Relaxed structures from a DFT study of Ti(N(CH3)2) adsorbed on Si/Ti-terminated C54-TiSi2(131) (axes a < b < c)

They can include metastable forms and reference structures, such as a clean host or a free molecule. Learned potentials proposed many of the starting structures, and made any amorphous part.

A slab (C2H6NSi48Ti25), relaxed in rev-vdW-DF2 with the first 36 atoms held:
82
Lattice="11.2998 0 0 -0.3276 9.7828 0 0 0 25" pbc="T T F"
Ti 2.534 0.134 6.02
Si -0.004 1.211 6
Si 8.731 2.317 6.04
Ti 6.192 3.394 6.02
Si 3.653 4.472 6
Si 1.088 5.578 6.04
Ti 9.849 6.655 6.02
Si 7.311 7.733 6
Si 4.746 8.839 6.04
Si 6.667 0.95 6.575
Si 4.103 2.057 6.615
Ti 1.564 3.134 6.596
Si 10.325 4.211 6.575
Si 7.76 5.317 6.615
Ti 5.221 6.395 6.596
Si 2.682 7.472 6.575
Si 0.117 8.578 6.615
Ti 8.879 9.656 6.596
Si 4.083 0.167 8.302
Si 1.518 1.274 8.342
Ti 10.279 2.351 8.322
Si 7.74 3.428 8.302
Si 5.175 4.535 8.342
Ti 2.636 5.612 8.322
Si 0.098 6.689 8.302
Si 8.832 7.796 8.342
Ti 6.294 8.873 8.322
Si 8.189 1.013 8.918
Ti 5.651 2.09 8.898
Si 3.112 3.168 8.878
Si 0.547 4.274 8.918
Ti 9.308 5.351 8.898
Si 6.769 6.428 8.878
Si 4.204 7.535 8.918
Ti 1.666 8.612 8.898
Si 10.427 9.69 8.878
Si 4.125 5.66 10.535
Si 0.521 2.391 10.634
Ti 6.756 4.525 10.562
Si 7.812 8.909 10.618
Si 5.587 0.273 10.698
Ti 3.045 1.336 10.709
Si 9.278 3.496 10.674
Si 1.598 6.795 10.7
Ti 10.336 7.855 10.712
Ti 9.729 1.021 11.224
Si 7.238 2.123 11.214
Si 10.884 5.402 11.181
Ti 5.721 7.592 11.22
Si 3.231 8.679 11.197
Si 4.634 3.253 11.292
Ti 2.091 4.311 11.278
Si 8.219 6.522 11.305
Si 0.622 9.781 11.283
Si 5.64 5.485 12.519
Ti 7.121 0.263 12.896
Ti 10.787 3.523 12.897
Si 8.344 4.504 12.85
Ti 3.164 6.774 12.88
Si 4.691 1.3 12.969
Si 2.011 2.46 13.039
Si 0.674 7.832 12.967
Si 9.238 8.983 13.027
Ti 9.84 6.51 13.427
Ti 2.555 0.003 13.466
Si 11.257 1.027 13.493
Si 1.011 5.439 13.501
Si 8.768 2.063 13.552
Ti 6.227 3.312 13.632
Si 3.565 4.355 13.62
Si 7.197 7.501 13.584
Si 4.758 8.566 13.604
Ti 5.349 5.874 14.78
N 6.214 4.157 15.627
H 8.007 5.28 15.823
H 4.568 2.823 15.875
C 5.453 3.172 16.427
H 8.126 3.605 16.417
C 7.459 4.485 16.35
H 6.085 2.3 16.679
H 5.103 3.615 17.379
H 7.24 4.825 17.38

A slab (C2H6NSi48Ti25, net moment 0.9 μB), relaxed in rev-vdW-DF2 with the first 36 atoms held:
82
Lattice="11.2998 0 0 -0.3276 9.7828 0 0 0 25" pbc="T T F"
Ti 2.534 0.134 6.02
Si -0.004 1.211 6
Si 8.731 2.317 6.04
Ti 6.192 3.394 6.02
Si 3.653 4.472 6
Si 1.088 5.578 6.04
Ti 9.849 6.655 6.02
Si 7.311 7.733 6
Si 4.746 8.839 6.04
Si 6.667 0.95 6.575
Si 4.103 2.057 6.615
Ti 1.564 3.134 6.596
Si 10.325 4.211 6.575
Si 7.76 5.317 6.615
Ti 5.221 6.395 6.596
Si 2.682 7.472 6.575
Si 0.117 8.578 6.615
Ti 8.879 9.656 6.596
Si 4.083 0.167 8.302
Si 1.518 1.274 8.342
Ti 10.279 2.351 8.322
Si 7.74 3.428 8.302
Si 5.175 4.535 8.342
Ti 2.636 5.612 8.322
Si 0.098 6.689 8.302
Si 8.832 7.796 8.342
Ti 6.294 8.873 8.322
Si 8.189 1.013 8.918
Ti 5.651 2.09 8.898
Si 3.112 3.168 8.878
Si 0.547 4.274 8.918
Ti 9.308 5.351 8.898
Si 6.769 6.428 8.878
Si 4.204 7.535 8.918
Ti 1.666 8.612 8.898
Si 10.427 9.69 8.878
Si 0.518 2.38 10.616
Si 9.279 3.49 10.633
Si 4.157 5.661 10.61
Si 7.828 8.905 10.623
Si 5.59 0.265 10.686
Ti 3.047 1.328 10.678
Ti 6.696 4.603 10.691
Si 1.597 6.783 10.687
Ti 10.359 7.844 10.677
Ti 9.73 1.031 11.204
Si 7.229 2.158 11.209
Ti 2.075 4.307 11.216
Si 10.872 5.39 11.179
Ti 5.746 7.572 11.23
Si 3.238 8.668 11.174
Si 4.603 3.269 11.291
Si 8.271 6.515 11.284
Si 0.624 9.779 11.277
Si 8.377 4.466 12.835
Ti 7.129 0.263 12.881
Si 4.678 1.295 12.917
Ti 10.79 3.513 12.89
Ti 3.132 6.803 12.882
Si 0.682 7.8 12.91
Si 1.973 2.457 12.963
Si 5.611 5.769 13.021
Si 9.298 8.989 12.982
Ti 2.545 0.001 13.447
Si -0.033 1.028 13.484
Si 8.778 2.051 13.534
Si 3.576 4.331 13.454
Si 1.073 5.378 13.53
Ti 9.832 6.487 13.48
Si 4.718 8.646 13.493
Ti 6.172 3.316 13.604
Si 7.342 7.685 13.742
Ti 7.418 5.407 14.897
N 6.39 3.831 15.716
H 5.52 5.784 15.954
H 7.492 2.062 16.089
H 4.412 4.478 16.294
C 5.478 4.751 16.403
C 6.723 2.679 16.57
H 5.835 2.046 16.748
H 5.728 4.841 17.476
H 7.101 3.015 17.554

A slab (C2H6NSi48Ti25, net moment 1.1 μB), relaxed in rev-vdW-DF2 with the first 36 atoms held:
82
Lattice="11.2998 0 0 -0.3276 9.7828 0 0 0 25" pbc="T T F"
Ti 2.534 0.134 6.02
Si -0.004 1.211 6
Si 8.731 2.317 6.04
Ti 6.192 3.394 6.02
Si 3.653 4.472 6
Si 1.088 5.578 6.04
Ti 9.849 6.655 6.02
Si 7.311 7.733 6
Si 4.746 8.839 6.04
Si 6.667 0.95 6.575
Si 4.103 2.057 6.615
Ti 1.564 3.134 6.596
Si 10.325 4.211 6.575
Si 7.76 5.317 6.615
Ti 5.221 6.395 6.596
Si 2.682 7.472 6.575
Si 0.117 8.578 6.615
Ti 8.879 9.656 6.596
Si 4.083 0.167 8.302
Si 1.518 1.274 8.342
Ti 10.279 2.351 8.322
Si 7.74 3.428 8.302
Si 5.175 4.535 8.342
Ti 2.636 5.612 8.322
Si 0.098 6.689 8.302
Si 8.832 7.796 8.342
Ti 6.294 8.873 8.322
Si 8.189 1.013 8.918
Ti 5.651 2.09 8.898
Si 3.112 3.168 8.878
Si 0.547 4.274 8.918
Ti 9.308 5.351 8.898
Si 6.769 6.428 8.878
Si 4.204 7.535 8.918
Ti 1.666 8.612 8.898
Si 10.427 9.69 8.878
Si 0.521 2.373 10.604
Si 9.282 3.489 10.63
Si 4.158 5.657 10.619
Si 7.827 8.91 10.623
Si 5.592 0.265 10.691
Ti 3.045 1.327 10.68
Ti 6.699 4.604 10.695
Si 1.602 6.775 10.678
Ti 10.365 7.847 10.659
Ti 9.729 1.034 11.221
Si 7.23 2.162 11.196
Ti 2.077 4.299 11.212
Si 10.873 5.399 11.194
Ti 5.744 7.566 11.231
Si 3.238 8.662 11.173
Si 4.604 3.267 11.283
Si 8.283 6.515 11.292
Si 0.618 9.779 11.278
Si 8.385 4.49 12.849
Ti 7.123 0.29 12.89
Si 4.667 1.301 12.947
Ti 10.802 3.494 12.855
Ti 3.124 6.788 12.889
Si 0.681 7.775 12.869
Si 1.971 2.458 12.971
Si 9.284 8.971 12.975
Si 5.606 5.765 13.061
Ti 2.203 9.773 13.442
Si -0.032 1.014 13.495
Ti 6.216 3.308 13.479
Si 3.606 4.306 13.486
Si 1.097 5.326 13.525
Si 4.687 8.664 13.485
Si 8.768 2.086 13.569
Ti 9.851 6.473 13.604
Si 7.227 7.673 13.607
Ti 7.535 5.57 14.934
N 9.353 6.12 15.671
H 9.629 8.207 15.894
H 8.816 4.073 16.014
H 10.536 4.387 16.149
C 9.555 4.849 16.366
C 9.842 7.275 16.438
H 10.932 7.211 16.608
H 9.346 7.334 17.425
H 9.426 4.956 17.458

A slab (C2H6NSi48Ti25, net moment 0.9 μB), relaxed in rev-vdW-DF2 with the first 36 atoms held:
82
Lattice="11.2998 0 0 -0.3276 9.7828 0 0 0 25" pbc="T T F"
Ti 2.534 0.134 6.02
Si -0.004 1.211 6
Si 8.731 2.317 6.04
Ti 6.192 3.394 6.02
Si 3.653 4.472 6
Si 1.088 5.578 6.04
Ti 9.849 6.655 6.02
Si 7.311 7.733 6
Si 4.746 8.839 6.04
Si 6.667 0.95 6.575
Si 4.103 2.057 6.615
Ti 1.564 3.134 6.596
Si 10.325 4.211 6.575
Si 7.76 5.317 6.615
Ti 5.221 6.395 6.596
Si 2.682 7.472 6.575
Si 0.117 8.578 6.615
Ti 8.879 9.656 6.596
Si 4.083 0.167 8.302
Si 1.518 1.274 8.342
Ti 10.279 2.351 8.322
Si 7.74 3.428 8.302
Si 5.175 4.535 8.342
Ti 2.636 5.612 8.322
Si 0.098 6.689 8.302
Si 8.832 7.796 8.342
Ti 6.294 8.873 8.322
Si 8.189 1.013 8.918
Ti 5.651 2.09 8.898
Si 3.112 3.168 8.878
Si 0.547 4.274 8.918
Ti 9.308 5.351 8.898
Si 6.769 6.428 8.878
Si 4.204 7.535 8.918
Ti 1.666 8.612 8.898
Si 10.427 9.69 8.878
Si 5.623 0.229 10.633
Si 0.5 2.4 10.61
Si 4.17 5.644 10.623
Si 7.834 8.901 10.616
Ti 3.039 1.342 10.692
Si 9.24 3.522 10.687
Ti 6.702 4.584 10.677
Si 1.605 6.787 10.686
Ti 10.363 7.85 10.678
Ti 9.718 1.046 11.216
Si 7.215 2.129 11.179
Ti 2.089 4.311 11.23
Si 10.88 5.407 11.174
Ti 5.746 7.553 11.203
Si 3.244 8.68 11.208
Si 0.946 0.008 11.292
Si 4.614 3.254 11.284
Si 8.267 6.518 11.277
Si 4.721 1.205 12.835
Ti 7.134 0.252 12.889
Ti 10.775 3.541 12.882
Si 8.325 4.539 12.91
Ti 3.144 6.785 12.881
Si 0.693 7.816 12.917
Si 1.952 2.508 13.024
Si 5.641 5.73 12.982
Si 9.289 8.979 12.964
Ti 9.861 6.523 13.447
Si 11.219 1.069 13.455
Si 8.716 2.117 13.531
Ti 6.175 3.227 13.48
Si 1.061 5.384 13.493
Si 7.282 7.55 13.484
Si 4.796 8.571 13.53
Ti 2.518 0.053 13.605
Si 3.685 4.426 13.743
Ti 3.761 2.147 14.895
N 2.751 0.562 15.717
H 1.852 2.5 15.96
H 3.567 8.601 16.09
H 0.767 1.176 16.309
C 1.828 1.467 16.411
C 2.788 9.204 16.574
H 1.916 8.552 16.763
H 2.083 1.561 17.482
H 3.167 9.553 17.554

A slab (C2H6NSi48Ti25), relaxed in rev-vdW-DF2 with the first 36 atoms held:
82
Lattice="11.2998 0 0 -0.3276 9.7828 0 0 0 25" pbc="T T F"
Ti 2.534 0.134 6.02
Si -0.004 1.211 6
Si 8.731 2.317 6.04
Ti 6.192 3.394 6.02
Si 3.653 4.472 6
Si 1.088 5.578 6.04
Ti 9.849 6.655 6.02
Si 7.311 7.733 6
Si 4.746 8.839 6.04
Si 6.667 0.95 6.575
Si 4.103 2.057 6.615
Ti 1.564 3.134 6.596
Si 10.325 4.211 6.575
Si 7.76 5.317 6.615
Ti 5.221 6.395 6.596
Si 2.682 7.472 6.575
Si 0.117 8.578 6.615
Ti 8.879 9.656 6.596
Si 4.083 0.167 8.302
Si 1.518 1.274 8.342
Ti 10.279 2.351 8.322
Si 7.74 3.428 8.302
Si 5.175 4.535 8.342
Ti 2.636 5.612 8.322
Si 0.098 6.689 8.302
Si 8.832 7.796 8.342
Ti 6.294 8.873 8.322
Si 8.189 1.013 8.918
Ti 5.651 2.09 8.898
Si 3.112 3.168 8.878
Si 0.547 4.274 8.918
Ti 9.308 5.351 8.898
Si 6.769 6.428 8.878
Si 4.204 7.535 8.918
Ti 1.666 8.612 8.898
Si 10.427 9.69 8.878
Si 4.12 5.662 10.529
Si 0.519 2.391 10.637
Ti 6.757 4.524 10.558
Si 7.812 8.906 10.615
Si 5.587 0.271 10.696
Ti 3.044 1.336 10.705
Si 9.276 3.497 10.676
Si 1.597 6.793 10.7
Ti 10.336 7.853 10.711
Ti 9.726 1.021 11.228
Si 7.236 2.126 11.218
Si 10.884 5.4 11.181
Ti 5.719 7.589 11.232
Si 3.229 8.678 11.197
Si 4.632 3.253 11.294
Ti 2.091 4.309 11.282
Si 8.218 6.519 11.306
Si 0.622 9.78 11.282
Si 5.615 5.463 12.507
Ti 7.125 0.258 12.89
Si 4.685 1.291 12.944
Ti 10.786 3.522 12.898
Si 8.343 4.5 12.852
Ti 3.166 6.773 12.88
Si 0.674 7.829 12.966
Si 9.243 8.982 13.031
Si 2.024 2.462 13.052
Ti 9.843 6.505 13.425
Si 11.26 1.026 13.49
Si 1.012 5.435 13.502
Ti 2.225 9.782 13.465
Si 8.766 2.064 13.557
Si 7.218 7.505 13.568
Si 4.752 8.574 13.614
Ti 6.222 3.311 13.66
Si 3.566 4.36 13.656
Ti 5.377 5.906 14.761
H 5.243 2.382 15.332
N 6.309 4.239 15.605
H 7.967 5.503 15.962
C 5.65 3.049 16.15
H 8.28 3.783 16.309
C 7.52 4.584 16.373
H 6.35 2.429 16.733
H 4.758 3.282 16.757
H 7.279 4.756 17.437
